Relaxed surfaces of TaZrGaO6 (P321)

Miller indices refer to the conventional cell with roughly a = 8.6 Å, c = 4.7 Å. A slab's termination, or an adsorbate's site, needn't be the most stable one. Unless it was free, the lattice is the bulk crystal's, which may come from another functional.

A (10-10) slab (6 Ga, 36 O, 6 Ta and 6 Zr atoms), relaxed in r2SCAN with the first 23 atoms held:
54
Lattice="4.6548 0 0 0 8.6676 0 0 0 29.3704" pbc="T T F"
O 3.435 1.451 11.741
O 3.444 4.424 11.819
O 3.435 7.267 11.828
O 1.211 0.09 12.606
O 1.22 2.933 12.596
O 1.22 5.785 12.684
Ta 0 1.595 13.203
Ga 2.373 4.334 13.463
Zr 2.327 7.396 13.764
O 3.444 2.864 14.208
O 3.626 0.149 14.305
O 3.444 5.713 14.364
O 1.029 1.363 15.006
O 1.22 4.283 15.11
O 1.029 7.155 15.264
Ga 0 0 15.965
Zr 2.327 2.543 15.965
Ta 0 5.478 15.965
O 3.626 7.155 16.667
O 3.435 4.283 16.821
O 3.626 1.363 16.925
O 1.029 0.149 17.626
O 1.211 5.713 17.567
O 0.718 2.675 7.61
O 1.108 5.549 7.588
O 1.032 8.506 7.66
Ga 0.098 4.26 8.447
Zr 2.124 6.907 8.455
Ta 0.165 1.182 8.6
O 3.502 2.838 9.107
O 3.344 0.011 9.236
O 3.631 5.714 9.34
O 1.214 1.378 10.151
O 0.976 4.418 10.173
O 1.209 7.18 10.232
Zr 2.385 3.098 10.68
Ga 2.367 8.653 10.956
Ta 4.636 5.905 11.192
O 1.211 2.882 17.714
Zr 2.335 7.403 18.207
Ga 2.279 4.33 18.456
Ta 0.064 1.562 18.715
O 3.538 5.781 19.167
O 3.419 2.907 19.292
O 3.494 0.063 19.351
O 1.045 1.691 20.241
O 1.435 4.451 20.203
O 1.435 7.215 20.227
Ta 4.647 5.775 20.657
Ga 2.751 8.321 21.097
Zr 2.597 2.917 21.154
O 3.947 4.317 21.706
O 3.861 7.036 21.783
O 2.91 1.201 22.007

A (12-31) slab (15 Ga, 90 O, 15 Ta and 15 Zr atoms), relaxed in r2SCAN with the first 53 atoms held:
135
Lattice="9.8384 0 0 -0.5866 12.7064 0 0 0 28.1671" pbc="T T F"
O 8.35 3.994 11.724
O 1.421 12.703 11.784
Zr 8.775 5.934 11.955
Ga 2.695 1.863 12.076
O 3.404 3.683 12.292
O -0.054 7.891 12.328
O 6.393 12.17 12.345
O 4.519 1.137 12.51
Ga 5.434 6.618 12.456
O 7.384 9.61 12.468
O 0.994 5.305 12.556
Ta 9.041 2.286 12.708
Zr 5.415 3.177 12.666
Ga 8.172 11.372 12.836
O 3.615 6.358 13.134
Ta 4.637 12.167 13.095
O 9.492 0.5 13.213
O 6.052 4.962 13.302
O 7.143 2.219 13.399
O 2.386 9.032 13.355
O 0.056 10.605 13.391
O 2.268 1.687 13.986
O 8.53 5.812 14.045
Ta 0.421 8.709 13.987
O 4.919 10.282 13.95
Zr 1.01 12.396 13.958
O 6.148 7.303 14.146
O 2.876 11.696 14.116
O 9.643 3.305 14.206
Zr 6.573 9.243 14.378
Ga 0.493 5.172 14.498
O 1.201 6.992 14.715
O 4.777 2.772 14.768
O 7.582 11.2 14.75
O 5.769 0.213 14.891
O 2.317 4.446 14.933
Ga 3.231 9.926 14.879
O 8.63 8.614 14.978
Ta 6.839 5.594 15.131
Zr 3.213 6.486 15.089
Ga 6.556 1.975 15.259
Ta 3.021 2.77 15.518
O 7.289 3.809 15.636
O 1.412 9.666 15.557
O 3.85 8.271 15.724
O 8.278 1.208 15.813
O 4.94 5.528 15.822
O 0.184 12.341 15.777
O 3.304 0.884 16.373
Zr 9.233 2.999 16.38
O 0.066 4.996 16.408
Ta 8.057 12.017 16.41
O 6.328 9.121 16.467
O 0.793 5.666 7.423
O 4.713 2.563 7.736
O 1.896 3.112 7.736
O 4.01 5.687 7.936
Ga 2.447 4.821 7.98
O 7.406 5.445 8.305
Ta 9.243 5.297 8.566
O 7.074 1.586 8.964
O 9.274 3.505 9.149
Zr 5.522 6.06 9.09
O 2.134 11.939 9.107
O 5.996 7.906 9.153
O 0.473 0.54 9.266
Ta 5.045 1.867 9.275
Zr 1.317 2.344 9.402
O 4.848 12.639 9.484
O 3.672 9.462 9.554
Ga 3.724 11.229 9.662
O 2.063 4.631 9.904
O 8.604 8.73 9.94
O 6.412 10.568 9.898
Ga 7.733 2.939 10.102
O -0.228 6.32 10.06
O 3.26 1.939 10.151
Zr 6.937 12.519 10.163
Ta 0.717 11.797 10.328
O 5.866 3.238 10.549
Ga 0.44 8.251 10.564
Ta 6.864 8.895 10.587
O 1.184 9.934 10.682
O 4.544 5.77 10.851
O 2.153 7.309 10.88
O 8.653 11.598 10.938
O 8.208 1.479 11.128
O 7.085 6.761 11.352
Zr 3.295 9.024 11.432
Ta 2.615 5.427 11.538
O 0.879 2.466 11.571
O 3.826 11.144 11.63
O 5.166 8.382 11.753
O 1.252 2.315 16.512
O 7.516 6.566 16.62
O 3.915 10.659 16.588
Zr 4.434 12.59 16.79
Ga 8.07 8.583 17.082
O 2.578 6.132 17.159
O 8.893 10.336 17.229
Ga 1.515 0.565 17.311
O 5.856 1.875 17.292
O 3.407 3.516 17.304
O 6.459 11.922 17.402
Zr 1.186 9.866 17.5
O 0.27 7.921 17.624
Ta 4.597 8.883 17.628
Ga 4.308 5.339 17.667
O 6.079 4.546 17.774
Ta 0.748 6.09 17.815
O 9.552 0.323 17.944
O 5.022 7.061 18.202
O 2.778 8.93 18.244
O 8.773 2.966 18.279
O 1.706 11.739 18.299
Zr 6.987 6.246 18.728
O 7.618 8.052 18.795
Ta 5.816 3.017 18.944
O 4.422 12.299 18.94
O 9.026 5.699 18.98
O 5.389 9.817 19.009
O 1.832 1.427 19.108
Zr 2.62 3.357 19.186
O 1.493 4.971 19.195
Ga 6.113 11.458 19.258
O 4.273 4.454 19.462
Ta 3.325 0.186 19.667
Zr 8.852 1.182 19.678
O 4.222 2.012 19.745
O 6.98 1.862 19.828
Ga 8.78 4.057 19.872
O 6.983 4.483 20.049
O 7.445 12.136 20.207
O 9.649 2.737 20.745
O 2.49 12.317 21.27

A (11-21) slab (12 Ga, 72 O, 12 Ta and 12 Zr atoms), relaxed in r2SCAN with the first 47 atoms held:
108
Lattice="9.8384 0 0 -1.6157 9.7048 0 0 0 28.3617" pbc="T T F"
O 3.752 1.951 11.815
O 0.054 5.14 11.757
Ga -0.536 3.238 12.033
O 5.989 8.552 11.951
Ga 3.325 0.054 12.095
O 4.76 4.534 12.286
O 1.208 7.826 12.334
O 8.716 1.395 12.379
Ta 6.818 0.708 12.482
Ta -0.421 6.841 12.482
Ta 2.999 3.54 12.813
O 7.452 6.227 12.84
O 3.511 9.34 12.759
O 1.243 2.791 12.856
Zr 6.626 4.414 12.994
Zr 3.266 7.261 12.994
Zr 0.605 0.715 13.375
O 6.216 2.26 13.419
O 8.426 8.461 13.353
O 2.454 5.374 13.465
Ga 6.607 7.798 13.65
O 8.57 3.714 13.844
O 2.617 0.369 13.9
O 4.919 6.89 14.055
O 5.893 9.523 14.242
O -0.056 6.349 14.409
O 3.703 3.047 14.518
O 2.257 7.739 14.929
O 5.955 4.551 14.987
O -0.032 1.447 15.123
Ga 1.666 5.837 15.205
Ga 5.527 2.653 15.267
O 5.026 0.72 15.506
O 6.963 7.133 15.458
O 1.08 3.994 15.55
Ta 9.02 3.308 15.654
Ta 1.781 9.441 15.654
O 7.329 2.235 15.931
O 3.446 5.391 16.028
Ta 5.202 6.139 15.985
O -0.184 8.827 16.011
Zr 7.084 0.155 16.166
Zr -1.01 7.013 16.166
O 2.406 1.356 16.525
Zr 2.808 3.314 16.547
O 8.418 4.859 16.591
O 4.657 7.973 16.637
O 2.23 8.111 7.587
O 5.426 1.191 8.238
O 7.619 2.892 8.421
O -0.543 9.037 8.676
Ga 7.092 1.16 8.926
O 8.809 5.47 8.941
O 3.03 5.673 8.936
O 2.312 1.853 8.96
O 4.751 8.37 9.002
Ta 2.876 7.769 9.147
Ga -0.527 7.323 9.242
O 8.657 0.29 9.386
Ta 7.232 4.351 9.459
O 5.28 3.693 9.63
Ta 0.82 0.956 9.655
Zr 4.266 1.734 9.661
O 6.172 6.02 9.681
Zr 1.209 4.816 9.796
O 1.101 6.839 9.851
Zr 6.322 8.014 10.122
O 0.179 2.875 10.19
O 2.293 9.409 10.235
Ga 4.302 5.187 10.328
O 6.378 1.202 10.725
O 8.387 7.513 10.83
O 2.65 4.197 10.937
O 3.867 6.865 11.126
O 7.609 3.824 11.221
O 1.406 0.449 11.333
Ga 0.536 0.646 16.784
O 4.84 2.898 17.135
O 0.943 6.313 17.101
O 7.113 9.447 17.134
O -0.1 2.416 17.418
O 5.687 5.562 17.716
O 2.141 9.088 17.65
O 6.184 0.589 18.1
O 8.13 7.091 18.154
O 2.292 4.106 18.255
Ga 3.931 8.464 18.281
O 0.901 0.06 18.57
Ga 7.918 5.278 18.738
O 3.273 6.773 18.671
Ta 5.629 2.313 18.754
O 7.324 3.184 18.974
Ta 1.443 6.023 18.984
O -0.18 4.763 19.339
Ta 7.342 8.713 19.293
Zr 1.068 9.651 19.333
Zr -0.337 2.506 19.354
O 5.454 7.983 19.416
Zr 4.955 5.834 19.618
O 4.257 1.211 19.678
O 8.559 0.873 19.808
O 4.644 3.709 19.82
O 1.054 7.693 19.786
Ga 2.784 3.48 19.996
O 1.582 2.129 20.142
O 6.766 5.618 20.142
O 2.489 5.227 20.507
O 8.161 8.288 20.757

A (11-20) slab (9 Ga, 54 O, 9 Ta and 9 Zr atoms), relaxed in r2SCAN with the first 36 atoms held:
81
Lattice="4.6548 0 0 0 15.0127 0 0 0 28.201" pbc="T T F"
O 1.029 1.66 11.834
O 3.626 13.352 11.834
O 3.444 3.359 11.892
O 1.211 11.653 11.892
Ga 0 0 11.983
Ga 2.373 5.004 11.983
O 1.22 6.651 12.033
O 3.435 8.362 12.033
Ga 2.282 10.008 11.983
Zr 2.327 2.202 13.254
Zr 2.327 12.811 13.254
O 1.22 4.137 13.383
O 3.435 10.876 13.383
O 3.626 0.701 13.495
O 3.444 5.748 13.452
O 1.211 9.264 13.452
O 1.029 14.312 13.495
Zr 2.327 7.506 13.774
Ta 0 4.744 14.722
Ta 0 10.269 14.722
O 1.211 1.601 14.937
O 3.435 3.281 14.865
O 1.22 11.731 14.865
O 3.444 13.411 14.937
O 1.029 6.547 14.953
O 3.626 8.465 14.953
Ta 0 0 15.173
O 1.211 4.147 16.226
O 3.626 5.846 16.168
O 1.029 9.167 16.168
O 3.444 10.866 16.226
Ga 2.282 2.502 16.317
Ga 0 7.506 16.317
Ga 2.373 12.511 16.317
O 3.435 0.856 16.367
O 1.22 14.157 16.367
O 3.495 6.176 7.443
O 1.16 8.837 7.443
Ga 0 7.506 7.855
Zr 2.585 5.265 8.931
Zr 2.07 9.748 8.931
O 3.6 3.504 9.014
O 1.054 11.509 9.014
O 1.084 1.581 9.115
O 3.571 13.432 9.115
O 0.994 6.619 9.207
O 3.661 8.394 9.207
Zr 2.327 0 9.557
Ta 0.083 2.733 10.318
Ta 4.572 12.28 10.318
O 1.297 4.192 10.469
O 3.358 10.821 10.469
O 3.432 5.949 10.596
O 1.223 9.064 10.596
O 3.573 0.967 10.663
O 1.082 14.046 10.663
Ta 0 7.506 10.849
Zr 2.255 5.354 17.525
Zr 2.4 9.658 17.525
O 3.426 3.447 17.636
O 1.229 11.566 17.636
O 0.995 6.817 17.839
O 3.659 8.196 17.839
O 1.226 1.762 17.874
O 3.428 13.251 17.874
Zr 2.327 0 18.201
Ta 4.426 2.788 19.024
Ta 0.229 12.225 19.024
O 1.22 4.164 19.104
O 3.435 10.849 19.104
O 3.359 6.023 19.232
O 1.296 8.99 19.232
O 3.632 1.085 19.303
O 1.022 13.928 19.303
Ta 0 7.506 19.605
Ga 2.28 5.007 20.384
Ga 2.375 10.006 20.384
O 3.529 3.628 20.515
O 1.126 11.385 20.515
O 1.07 6.414 20.734
O 3.585 8.599 20.734

A (10-10) slab (6 Ga, 36 O, 6 Ta and 6 Zr atoms), relaxed in r2SCAN:
54
Lattice="4.6548 0 0 0 8.6676 0 0 0 29.2447" pbc="T T F"
O 1.873 1.381 7.387
O 0.866 7.214 7.385
O 1.018 4.382 7.533
Ga 1.981 8.458 8.179
Ta 0.085 5.812 8.3
Zr 2.17 2.942 8.532
O 3.201 7.162 8.883
O 3.499 4.437 9.176
O 3.59 1.544 9.345
O 0.955 5.79 9.947
O 1.198 8.642 9.96
O 1.079 2.887 10.192
Ta 4.624 1.191 10.83
Ga 4.565 4.291 10.879
Zr 2.386 7.002 10.867
O 3.667 2.82 11.681
O 3.432 8.615 11.705
O 3.604 5.717 11.771
O 1.248 1.392 12.492
O 1.008 4.518 12.507
O 1.203 7.219 12.584
Zr 2.271 3.072 13.081
Ga 2.261 0.021 13.387
Ta 0.005 5.934 13.617
O 3.442 1.47 14.182
O 3.445 4.451 14.21
O 3.428 7.293 14.21
O 1.21 0.117 15.034
O 1.227 2.96 15.034
O 1.213 5.804 15.063
Ta 4.649 1.601 15.627
Ga 2.394 4.355 15.857
Zr 2.383 7.406 16.164
O 3.647 0.184 16.737
O 3.451 2.885 16.661
O 3.407 5.726 16.752
O 1.051 1.383 17.473
O 1.223 4.281 17.54
O 0.988 7.153 17.564
Zr 2.269 2.668 18.378
Ta 0.031 5.525 18.415
Ga 0.09 8.624 18.366
O 3.576 7.22 19.053
O 3.7 1.456 19.298
O 3.457 4.308 19.285
O 1.065 5.877 19.9
O 1.155 0.103 20.069
O 1.453 2.828 20.361
Zr 2.485 7.275 20.712
Ta 4.57 1.479 20.944
Ga 2.674 4.124 21.066
O 3.637 0.048 21.711
O 3.788 2.88 21.86
O 2.781 5.715 21.858

A (10-11) slab (9 Ga, 54 O, 9 Ta and 9 Zr atoms), relaxed in r2SCAN with the first 36 atoms held:
81
Lattice="8.6676 0 0 4.3338 8.8325 0 0 0 29.438" pbc="T T F"
Ta 7.073 2.558 12.219
O 8.519 4.038 12.513
O 2.954 4.183 12.636
O 5.803 4.05 12.719
Zr 6.125 6.133 12.741
O 11.622 8.082 12.846
O 5.803 8.215 12.764
O 8.519 8.228 12.97
Ta 2.739 0.875 13.263
Zr 9.939 4.262 13.902
O 1.4 2.033 13.98
O 4.243 2.02 13.978
O 7.216 1.958 14.026
Ga 4.334 3.983 14.021
O 4.384 5.989 14.134
O 10.18 6.221 14.214
O 7.304 6.002 14.35
Ga 8.668 7.359 14.719
Ta 11.858 7.359 14.719
O 7.304 8.717 15.088
O 10.18 8.498 15.224
O 4.384 8.729 15.305
Ga 8.668 1.904 15.417
O 2.883 3.928 15.412
Zr 5.605 1.625 15.537
O 5.734 3.853 15.458
O 8.577 3.866 15.46
Ta 7.073 5.012 16.175
O 8.519 6.491 16.469
O 11.622 6.637 16.592
O 1.47 1.836 16.72
O 5.803 6.504 16.674
Zr 6.125 8.586 16.697
O 7.288 1.703 16.802
O 4.185 1.849 16.925
Ta 2.739 3.328 17.219
O 7.53 8.101 7.582
O 5.37 2.042 8.021
Ga 4.045 0.806 8.266
O 2.518 1.797 8.443
O 5.785 5.747 8.396
Zr 5.775 3.768 8.871
O 8.383 5.735 8.911
Ta 7.042 7.044 9.024
O 4.089 3.967 9.821
O 8.632 8.517 9.812
O 5.618 8.418 9.965
Zr 1.566 1.725 10.065
O 7.151 3.533 10.315
O 10.112 3.841 10.319
Ga 8.548 4.893 10.557
Ta 3.012 4.996 10.943
O 10.311 6.337 10.902
O 7.307 6.305 11.126
O 4.355 6.327 11.333
O 8.486 1.374 11.355
Zr 9.717 8.248 11.44
O 5.835 1.379 11.501
O 2.883 1.521 11.532
Ga 4.416 8.306 11.532
O 4.132 4.613 17.811
O 6.994 4.218 17.9
Ga 4.36 6.52 17.89
O 7.749 8.4 17.921
Zr 9.716 6.681 18.008
O 10.006 4.453 18.065
O 4.522 8.474 18.142
Ta 7.45 0.954 18.551
O 10.738 8.127 18.842
Ga 3.857 0.847 19.211
O 3.327 2.653 19.166
O 5.743 1.713 19.264
Zr 5.309 3.812 19.29
Ga 8.406 4.074 19.283
O 8.501 2.214 19.411
O 5.218 6.117 19.547
O 8.662 5.955 19.625
O 6.858 4.318 20.419
Ta 6.926 6.653 20.502
O 7.511 8.476 20.464
O 6.714 6.456 22.189

A (10-11) slab (15 Ga, 90 O, 15 Ta and 15 Zr atoms), relaxed in r2SCAN with the first 36 atoms held:
135
Lattice="8.6676 0 0 4.3338 8.8325 0 0 0 37.3499" pbc="T T F"
Ta 7.073 5.012 16.175
O 8.519 6.491 16.469
O 11.622 6.637 16.592
O 1.47 1.836 16.72
O 5.803 6.504 16.674
Zr 6.125 8.586 16.697
O 7.288 1.703 16.802
O 4.185 1.849 16.925
Ta 2.739 3.328 17.219
O 4.243 4.473 17.934
O 10.068 4.486 17.936
Zr 9.939 6.715 17.857
O 7.216 4.412 17.982
Ga 4.334 6.436 17.977
O 4.384 8.443 18.089
O 10.18 8.674 18.17
O 7.304 8.455 18.306
Ga 4.334 0.98 18.675
Ta 7.524 0.98 18.675
O 2.97 2.338 19.044
O 5.846 2.118 19.18
O 8.718 2.35 19.26
Ga 8.668 4.357 19.373
O 5.734 6.307 19.414
O 8.577 6.32 19.416
O 11.55 6.381 19.368
Zr 5.605 4.078 19.492
Ta 7.073 7.465 20.131
O 4.185 0.112 20.424
O 7.288 0.257 20.548
O 1.47 0.124 20.63
Zr 1.791 2.207 20.653
O 10.137 4.289 20.675
O 7.288 4.156 20.758
O 4.185 4.302 20.881
Ta 11.406 5.781 21.175
O 7.565 8.091 7.548
O 5.39 2.044 7.979
Ga 4.083 0.794 8.227
O 5.823 5.731 8.408
O 2.563 1.779 8.46
Zr 5.771 3.751 8.872
O 8.445 5.725 8.865
Ta 7.101 7.029 8.996
O 8.669 8.511 9.776
O 4.149 3.914 9.925
O 5.695 8.397 9.996
Zr 1.671 1.7 10.113
O 7.193 3.516 10.273
O 10.194 3.813 10.316
Ga 8.634 4.866 10.498
O 10.367 6.309 10.909
Ta 3.062 4.964 11.036
O 7.42 6.335 11.072
O 8.56 1.364 11.375
O 4.444 6.296 11.353
Zr 9.699 8.204 11.432
O 5.886 1.332 11.472
O 2.937 1.476 11.621
Ga 4.523 8.279 11.562
Ta 7.115 2.528 12.152
O 8.535 4.093 12.402
Zr 6.242 6.059 12.647
O 5.775 4.03 12.676
O 2.922 4.196 12.737
O 11.651 8.051 12.763
O 5.882 8.168 12.863
O 8.524 8.212 12.992
Ta 2.756 0.883 13.374
O 4.249 2.043 14.026
O 7.23 1.974 13.995
O 1.373 2.052 13.994
Zr 9.804 4.255 13.956
Ga 4.363 4.012 14.095
O 4.426 5.981 14.126
O 10.205 6.194 14.176
O 7.371 5.942 14.326
Ta 11.878 7.359 14.628
Ga 8.706 7.331 14.718
O 7.37 8.699 15.144
O 10.207 8.484 15.189
O 4.4 8.72 15.286
Ga 8.653 1.861 15.42
O 2.863 3.936 15.416
Zr 5.616 1.598 15.544
O 5.748 3.84 15.469
O 8.563 3.831 15.509
Zr 5.613 0.352 21.829
O 4.232 6.952 21.841
Ga 8.636 0.097 21.949
O 7.233 6.856 21.939
O 10.088 6.939 21.913
O 8.738 2.085 22.087
O 5.879 2.306 22.108
O 3.021 2.059 22.22
Ga 4.383 3.424 22.621
Ta 7.552 3.47 22.68
O 3.014 4.796 22.997
O 5.845 4.581 23.172
O 8.781 4.791 23.217
O 7.17 0.045 23.349
Ga 8.746 6.714 23.316
O 5.752 8.806 23.293
Zr 5.565 6.558 23.365
O 8.586 8.678 23.399
Ta 2.799 1.064 23.994
O 4.288 2.425 24.312
O 7.279 2.838 24.595
O 1.692 2.674 24.656
O 7.284 6.468 24.71
O 10.209 6.719 24.725
O 4.245 6.994 24.715
Zr 10.862 4.719 24.797
Ta 11.456 8.241 25.195
O 8.51 0.756 25.719
O 2.694 0.27 25.756
Ga 8.806 2.663 25.77
O 3.973 4.534 25.785
Zr 5.45 2.864 25.91
O 5.724 0.557 26.005
O 9.078 4.585 26.038
Ta 7.584 5.823 26.456
O 6.61 4.178 26.878
Ga 4.154 0.187 27.121
O 12.104 7.535 27.054
Zr 5.42 8.76 27.129
Ga 4.106 5.774 27.241
O 5.846 6.629 27.208
O 8.561 7.157 27.296
O 4.377 2.089 27.495
O 9.61 2.2 27.462
O 3.159 4.545 28.236
O 2.617 0.458 28.295
Ta 2.638 2.688 28.418
O 2.463 2.566 30.119

A (12-31) slab (15 Ga, 90 O, 15 Ta and 15 Zr atoms), relaxed in r2SCAN with the first 51 atoms held:
135
Lattice="9.8384 0 0 -0.5866 12.7064 0 0 0 28.0867" pbc="T T F"
O 8.35 3.994 11.741
O 5.078 8.387 11.711
O 1.421 12.703 11.801
Zr 8.775 5.934 11.973
Ga 2.695 1.863 12.093
O 3.404 3.683 12.309
O -0.054 7.891 12.345
O 6.393 12.17 12.363
O 4.519 1.137 12.527
Ga 5.434 6.618 12.473
O 7.384 9.61 12.486
O 0.994 5.305 12.573
Ta 9.041 2.286 12.726
Zr 5.415 3.177 12.683
Ga 8.172 11.372 12.853
Ta 4.637 12.167 13.113
O 9.492 0.5 13.23
O 3.615 6.358 13.152
O 6.052 4.962 13.319
O 7.143 2.219 13.417
O 2.386 9.032 13.372
O 0.056 10.605 13.408
O 2.268 1.687 14.003
Ta 0.421 8.709 14.004
O 4.919 10.282 13.967
Zr 1.01 12.396 13.975
O 8.53 5.812 14.062
O 2.876 11.696 14.134
O 9.643 3.305 14.224
O 6.148 7.303 14.164
Zr 6.573 9.243 14.395
Ga 0.493 5.172 14.516
O 1.201 6.992 14.732
O 4.777 2.772 14.785
O 7.582 11.2 14.768
O 5.769 0.213 14.908
O 2.317 4.446 14.95
Ga 3.231 9.926 14.896
O 8.63 8.614 14.996
Ta 6.839 5.594 15.148
Zr 3.213 6.486 15.106
Ga 6.556 1.975 15.276
Ta 3.021 2.77 15.535
O 1.412 9.666 15.574
O 7.289 3.809 15.653
O 3.85 8.271 15.741
O 8.278 1.208 15.831
O 4.94 5.528 15.839
O 0.184 12.341 15.795
O 3.304 0.884 16.39
Zr 9.233 2.999 16.398
O 8.652 5.918 7.085
O 4.44 1.212 7.583
O 2.055 3.119 7.714
Ga 2.967 4.627 8.137
O 1.502 5.938 8.069
O 3.932 6.349 8.086
O 4.714 3.935 8.541
Ta 9.475 5.38 8.5
O 0.99 8.433 8.529
Ta 2.599 7.632 8.791
O 6.996 1.722 8.898
O 9.449 3.466 9.034
Ta 4.949 1.944 9.054
O 0.68 0.432 9.188
O 6.062 7.698 9.223
Zr 1.338 2.346 9.327
O 7.487 4.943 9.309
Zr 5.669 5.718 9.262
O 2.372 11.667 9.307
O 3.567 9.198 9.391
Ga 4.091 11.194 9.74
O 8.373 9.074 9.898
O 5.982 10.597 9.864
O 5.45 0.163 10.002
Ga 7.72 3.158 9.985
O 2.195 4.471 10.023
O -0.291 6.53 10.11
O 3.229 1.925 10.177
Zr 6.9 12.7 10.177
Ga 0.143 8.404 10.29
Ta 0.8 11.773 10.317
Ta 6.676 8.9 10.532
O 2.393 7.205 10.656
O 5.929 3.12 10.823
O 1.185 9.855 10.867
O 8.642 11.647 10.934
O 8.283 1.58 11.043
O 4.6 5.688 10.964
O 7.105 6.919 11.543
Ta 2.651 5.277 11.601
Zr 3.173 9.079 11.555
O 0.893 2.45 11.653
O 3.833 11 11.668
Ta 8.101 12.009 16.372
O 0.05 5.005 16.513
O 6.319 9.108 16.499
O 3.996 10.66 16.588
O 7.483 6.546 16.693
O 1.319 2.396 16.818
Zr 4.423 12.599 16.844
Ga 8.077 8.663 17.038
O 5.899 1.981 17.115
O 2.54 6.132 17.196
O 8.908 10.32 17.229
Ga 1.639 0.372 17.399
O 3.483 3.565 17.422
O 6.47 11.966 17.38
Zr 1.167 9.791 17.527
Ga 4.312 5.313 17.609
Ta 4.588 9.014 17.667
O 0.175 7.801 17.819
Ta 0.792 6.031 17.908
O 9.595 0.157 17.956
O 1.749 11.525 18.06
O 4.963 7.083 18.214
O 8.836 2.674 18.295
O 2.813 8.857 18.266
O 5.742 4.54 18.58
Zr 6.947 6.47 18.622
O 7.53 8.239 18.815
Ta 5.59 2.518 18.938
O 5.331 0.466 18.985
O 5.236 10.158 19.015
Zr 2.184 3.016 19.061
O 1.606 1.159 19.241
O 8.685 5.48 19.177
Ga 6.052 11.791 19.244
O 1.466 4.925 19.266
Zr 9.336 1.062 19.66
Ga 8.642 3.793 19.813
O 3.969 2.778 19.894
O 7.046 2.756 20.096
O 7.389 12.458 20.237
O 0.143 2.834 20.586

A (01-12) slab (15 Ga, 90 O, 15 Ta and 15 Zr atoms), relaxed in r2SCAN:
135
Lattice="8.6676 0 0 0 15.7178 0 0 0 25.957" pbc="T T F"
O 1.156 8.503 7.118
O 6.591 0.878 7.224
O 0.379 15.425 7.441
O 3.52 0.053 7.684
O 5.146 7.32 7.695
O 7.777 6.392 7.909
O 5.766 13.597 8.015
Zr 6.651 2.603 8.067
O 8.401 3.72 8.309
O 5.638 4.491 8.418
Zr 7.412 15.12 8.427
Zr 1.858 0.242 8.596
O 2.655 4.155 8.57
O 3.156 13.025 8.596
Ga 4.693 8.746 8.663
O 7.974 12.925 8.679
Ta 6.338 6.275 8.843
Ta 1.24 8.805 8.804
O 4.732 10.615 8.797
Ga 4.254 14.518 8.771
O 1.427 10.697 9.045
O 7.349 10.538 9.238
Ta 6.205 12.135 9.163
O 4.897 2.202 9.281
O 1.433 1.996 9.499
Ta 1.095 3.977 9.524
O 2.991 8.275 9.475
O 7.349 1.498 9.572
Ga 4.168 3.926 9.568
O 8.557 8.083 9.941
Zr 3.123 11.621 9.855
O 5.61 15.347 9.88
O 5.817 8.038 9.991
Ga 0.129 11.8 10.023
O 0.25 15.23 10.135
O 2.854 15.065 10.248
O 1.44 5.787 10.47
O 4.331 5.538 10.601
O 7.327 5.686 10.644
O 4.846 12.63 10.579
Ga 0.102 1.359 10.847
O 1.529 12.734 10.844
Ta 5.625 1.274 10.855
Zr 7.069 9.312 10.901
O 7.204 12.542 10.898
O 0.167 3.264 11.201
Zr 3.063 6.998 11.246
O 3.122 3.306 11.343
O 5.802 3.279 11.447
Ga 0.069 6.797 11.438
O 0.135 10.416 11.569
Ta 1.607 14.501 11.596
O 2.907 10.395 11.739
O 5.727 10.488 11.789
O 7.206 0.951 11.984
O 1.378 0.764 12.123
O 4.317 0.882 12.149
O 1.48 8.035 12.141
Zr 7.414 4.279 12.189
Ga 4.339 4.455 12.284
O 7.306 7.866 12.384
Ta 5.922 12.523 12.362
O 4.435 7.957 12.477
O 0.099 14.205 12.915
O 5.768 14.33 12.886
Zr 2.655 2.068 12.979
O 0.099 5.648 13.042
O 2.928 5.653 12.985
Ta 1.379 9.927 12.979
Ga 4.303 9.927 12.979
O 2.928 14.201 12.972
O 5.768 5.523 13.071
O 4.435 11.896 13.48
Ta 5.922 7.33 13.595
O 7.306 11.988 13.573
Ga 4.339 15.398 13.673
O 4.317 3.254 13.808
O 1.378 3.371 13.834
O 1.48 11.818 13.816
Zr 7.414 15.574 13.768
O 7.206 3.184 13.973
O 5.727 9.365 14.168
O 2.907 9.458 14.218
Ta 1.607 5.352 14.361
O 0.135 9.438 14.388
O 5.802 0.857 14.51
Ga 0.069 13.057 14.519
O 3.122 0.83 14.614
Zr 3.063 12.856 14.711
O 0.167 0.872 14.756
Ga 0.102 2.776 15.11
Ta 5.625 2.861 15.102
O 1.529 7.119 15.113
O 7.204 7.311 15.059
Zr 7.069 10.541 15.056
O 7.327 14.167 15.313
O 4.846 7.223 15.378
O 4.331 14.315 15.356
O 1.44 14.066 15.487
O 2.854 4.788 15.709
O 0.25 4.624 15.822
Ga 0.129 8.053 15.934
O 5.817 11.815 15.966
O 8.557 11.77 16.016
O 5.61 4.507 16.078
Zr 3.123 8.232 16.102
Ta 1.095 0.158 16.433
Ga 4.168 0.21 16.389
O 7.349 2.638 16.385
O 1.433 2.14 16.458
O 2.991 11.579 16.482
O 4.897 1.934 16.676
O 7.349 9.316 16.719
Ta 6.205 7.718 16.794
O 1.427 9.157 16.912
Ta 6.338 13.578 17.114
Ga 4.254 5.335 17.186
O 4.732 9.239 17.16
Ta 1.24 11.048 17.153
O 7.974 6.929 17.278
Ga 4.693 11.107 17.294
Zr 1.858 3.894 17.361
O 3.156 6.828 17.361
O 2.655 15.698 17.387
Zr 7.412 4.733 17.53
O 5.638 15.362 17.539
O 8.401 0.415 17.648
Zr 6.651 1.533 17.89
O 5.766 6.256 17.942
O 7.777 13.462 18.048
O 3.52 4.083 18.273
O 5.146 12.534 18.262
O 0.379 4.428 18.516
O 6.591 3.257 18.733
O 1.156 11.351 18.839
